Relaxed structures: Ba3Au on amorphous ZrO2

The learned potential PET-MAD made the oxide and the electrode by melting and quenching. DFT then relaxed the atoms toward forces of 0.1 eV/Å.

A periodic stack of oxide and electrode (Au6Ba17O84Zr42), relaxed in r2SCAN:
149
Lattice="10.5 0 0 0 10.5 0 0 0 25.8563" pbc="T T T"
O 0.216 1.16 0.124
Zr 7.37 3.042 0.134
Zr 6.444 6.547 0.127
O 8.511 4.844 0.258
Zr 1.074 6.151 0.283
Zr 1.603 2.694 0.463
O 7.955 1.059 0.645
O 5.441 2.247 0.582
O 6.663 8.614 0.672
O 4.533 6.935 0.772
O 6.041 4.656 0.879
O 2 7.754 1.236
Zr 4.344 3.963 1.621
O 3.084 1.928 1.706
O 2.197 4.661 1.656
O 8.982 9.447 1.685
Zr 4.819 0.684 1.811
Zr 9.553 1.031 1.923
O 3.897 9.332 1.935
O 10.388 6.198 1.992
O 7.38 6.639 2.058
O 8.255 2.992 2.161
O 0.616 2.43 2.362
Zr 8.621 5.077 2.415
O 0.706 10.235 2.634
Zr 3.684 7.333 2.705
Zr 7.388 8.597 2.747
Zr 0.453 8.198 2.915
O 6.334 10.444 2.852
O 5.385 2.76 3.08
O 4.436 5.403 3.208
Zr 1.913 1.119 3.43
Zr 1.313 4.694 3.686
O 1.919 6.729 3.663
O 5.438 7.872 3.727
O 9.077 7.8 3.764
O 3.871 0.7 3.889
O 9.033 1.148 3.955
O 9.902 4.465 3.961
Zr 7.421 2.534 4.106
O 7.288 4.594 4.093
O 2.508 3.087 4.188
Zr 5.262 9.816 4.736
Zr 4.367 2.661 4.924
Zr 5.64 5.928 4.942
O 7.223 9.268 4.853
O 6.024 1.388 5.199
O 1.199 0.867 5.349
O 1.434 5.217 5.723
Zr 8.686 8.155 5.731
O 4.009 6.789 5.846
Zr 1.728 7.318 5.777
O 5.141 4.199 5.899
Zr 9.726 1.011 5.979
O 8.281 2.474 6.033
O 7.245 6.722 6.065
Ba 9.272 4.781 6.584
O 3.674 1.92 6.724
O 10.308 7.273 6.702
O 4.679 9.915 6.676
Zr 2.604 0.155 6.757
O 8.999 9.893 6.856
O 2.204 8.676 7.283
Ba 6.293 1.458 7.696
Ba 2.599 4.03 7.725
Ba 4.633 7.812 8.084
Au 0.573 1.582 8.405
Ba 0.056 8.822 8.837
Au 10.23 3.589 10.295
Ba 2.076 1.255 11.294
Ba 7.745 5.725 11.294
Ba 8.373 1.579 12.119
Ba 4.534 7.86 13.367
Ba 0.475 4.737 13.523
Ba 10.327 8.953 13.833
Ba 4.682 3.018 13.944
Au 0.597 1.595 14.293
Au 7.697 4.212 14.254
Au 7.659 7.018 14.43
Au 3.255 5.504 15.311
Ba 6.664 9.744 16.727
Ba 8.875 2.522 16.926
Ba 6.129 5.531 17.133
Ba 1.929 7.566 17.431
Ba 2.421 3.295 18.054
O 7.382 1.049 18.599
O 7.41 3.77 18.712
O 7.484 8.932 18.968
O 5.186 7.076 19.136
O 4.621 4.058 19.224
O 2.24 5.595 19.341
Zr 5.957 2.428 19.36
O 0.591 7.796 19.59
O 8.809 6.131 19.714
O 4.689 0.786 19.8
Zr 4.365 9.216 19.881
O 10.415 0.279 20
O 10.341 4.051 20.147
Zr 8.365 10.473 20.107
Zr 4.068 5.837 20.243
Zr 7.309 7.42 20.285
O 2.136 2.422 20.413
Zr 8.261 4.296 20.489
Zr 0.457 6.006 20.52
Zr 1.312 9.398 20.629
O 8.752 2.144 20.791
O 3.149 7.755 20.891
O 6.504 5.574 21.022
O 6.258 2.894 21.248
Zr 0.303 2.157 21.293
O 5.793 8.467 21.304
Zr 3.465 1.246 21.439
O 8.624 8.565 21.361
O 7.108 0.271 21.614
O 1.706 5.853 22.133
O 1.65 0.577 22.152
O 9.538 6.008 22.296
O 4.135 5.617 22.375
O 0.828 8.398 22.405
O 8.079 3.984 22.555
Zr 5.852 4.508 22.745
Zr 7.827 1.853 22.815
O 3.814 3.1 22.836
O 0.604 3.55 22.833
O 9.778 1.045 22.872
Zr 2.76 7.598 22.928
O 4.65 0.587 23.018
Zr 5.978 9.478 23.024
Zr 9.435 7.861 23.178
Zr 2.41 4.443 23.495
Zr 9.538 4.612 23.991
O 4.554 8.248 23.954
O 7.534 8.257 24.019
Zr 0.806 0.246 24.126
O 6.218 2.87 24.06
O 7.113 0.352 24.156
O 6.506 5.657 24.195
O 2.147 9.173 24.481
Zr 4.407 1.893 24.611
O 8.777 2.794 24.575
O 2.497 6.319 24.587
O 9.848 9.352 24.632
O 2.288 1.619 24.664
O 10.079 6.555 24.78
O 0.828 4.272 25.198
O 3.481 3.694 25.45
Zr 8.072 9.719 25.548
O 4.46 0.069 25.679
Zr 3.61 8.719 25.788

A periodic stack of oxide and electrode (Au6Ba17O84Zr42), relaxed in r2SCAN:
149
Lattice="10.5 0 0 0 10.5 0 0 0 25.6275" pbc="T T T"
Zr 3.201 7.137 0.34
O 2.325 0.129 0.618
O 8.347 2.059 0.602
Zr 9.528 3.92 0.628
Zr 6.679 5.562 0.63
O 4.581 8.752 0.565
Zr 8.674 8.757 0.618
O 0.775 2.491 0.7
O 4.697 6.011 1.034
Zr 6.198 2.07 1.084
O 1.489 7.998 1.088
O 10.157 10.232 1.196
O 0.531 4.931 1.403
O 6.993 7.551 1.388
O 5.804 3.899 1.73
O 5.033 0.549 1.752
O 2.939 3.727 1.841
O 7.62 10.003 1.906
O 8.247 5.012 1.981
O 9.521 7.512 1.958
Zr 5.732 9.175 2.329
Zr 1.58 9.665 2.296
Zr 9.089 1.052 2.528
Zr 0.746 6.512 2.575
O 9.636 2.991 2.681
O 2.937 6.749 2.662
Zr 4.256 5.038 2.805
Zr 1.28 3.046 2.942
O 7.156 1.86 3.037
Zr 7.927 6.868 3.247
O 0.773 0.879 3.274
O 3.409 9.49 3.329
Zr 7.183 3.923 3.509
O 5.918 7.765 3.807
O 1.588 4.868 3.85
O 1.029 8.381 3.879
O 5.249 3.753 4.119
O 2.963 2.36 4.202
O 9.982 6.214 4.161
O 5.816 10.31 4.293
O 8.956 0.65 4.559
Zr 3.828 0.649 4.678
O 7.562 5.515 4.724
Zr 3.08 7.563 4.669
O 3.962 5.74 4.88
O 8.275 8.211 4.879
O 0.343 2.915 5.101
Zr 7.053 1.131 5.248
Zr 0.37 0.838 5.477
O 7.509 3.1 5.493
Zr 10.131 7.757 5.629
Zr 0.697 4.806 5.668
O 2.275 0.163 5.796
Zr 4.146 3.801 5.819
Zr 6.359 8.439 5.782
O 4.96 1.741 6.04
O 1.612 6.984 5.986
O 4.268 8.547 6
O 10.367 9.633 6.48
Zr 7.514 4.9 6.641
O 2.329 4.147 6.742
O 9.641 5.847 6.699
O 7.06 10.188 6.712
O 6.756 6.883 7.015
O 5.532 4.314 7.191
Ba 2.353 9.131 7.911
Ba 8.902 10.233 8.617
Ba 5.699 2.072 8.806
Au 8.606 3.247 8.792
Ba 1.488 2.986 8.921
Ba 5.195 6.257 9.065
Ba 9.717 6.193 9.363
Au 4.497 8.911 10.811
Au 7.31 4.63 10.902
Ba 2.549 0.433 12.266
Ba 2.427 6.934 12.647
Ba 7.209 7.552 12.859
Ba 9.624 3.745 13.084
Ba 5.235 3.708 13.175
Au 10.129 6.76 14.806
Au 5.117 6.353 15.058
Ba 0.213 9.793 16.082
Ba 4.72 9.389 16.224
Au 9.86 4.388 16.349
Ba 2.054 2.512 16.797
Ba 2.227 6.077 16.873
Ba 7.16 3.028 17.233
Ba 8.071 7.201 17.612
O 2.385 7.754 18.733
O 0.162 9.709 18.672
O 1.573 4.323 18.895
O 4.72 9.032 18.909
O 7.936 4.915 19.028
O 4.19 5.536 18.987
O 7.881 9.446 19.041
O 3.233 2.108 19.088
O 10.223 6.629 19.239
O 8.142 1.89 19.346
Zr 10.065 4.657 19.327
Zr 3.512 0.171 19.439
O 6.208 7.167 19.682
Zr 9.419 0.299 19.941
O 5.571 3.407 19.949
Zr 3.333 3.917 19.934
Zr 3.952 7.312 19.936
Zr 0.787 8.222 19.919
O 5.363 0.525 20.292
Zr 6.4 5.291 20.276
Zr 6.471 9.173 20.361
Zr 6.725 1.877 20.722
O 2.31 9.692 20.709
O 0.087 1.647 20.915
O 10.048 9.258 21.203
O 9.78 4.319 21.267
O 2.229 7.163 21.435
O 7.79 0.226 21.462
O 2.229 3.839 21.593
O 4.539 5.417 21.592
O 4.708 8.385 21.592
O 7.303 5.212 22.076
O 7.196 8.262 22.095
Zr 0.512 2.925 22.378
O 6.624 2.638 22.595
Zr 2.828 8.97 22.573
Zr 2.618 5.56 22.97
Zr 8.945 9.143 23.001
O 9.686 7.301 23.091
Zr 9.21 5.438 23.16
Zr 5.718 4.429 23.32
O 0.735 4.981 23.286
Zr 5.786 8.147 23.531
O 4.418 9.843 23.625
O 9.371 0.683 23.713
O 3.817 4.043 23.732
O 1.428 9.686 23.739
O 3.464 7.389 23.849
O 1.569 2.097 23.931
O 9.387 3.336 23.938
Zr 7.816 1.909 24.107
O 5.966 6.255 24.274
O 7.412 8.833 24.564
Zr 0.571 0.465 24.998
O 6.302 0.878 24.996
O 6.648 3.674 24.986
O 2.422 5.454 25.161
O 8.642 5.54 25.159
Zr 4.213 0.217 25.442
Zr 2.551 3.379 25.447
O 4.171 2.23 25.615
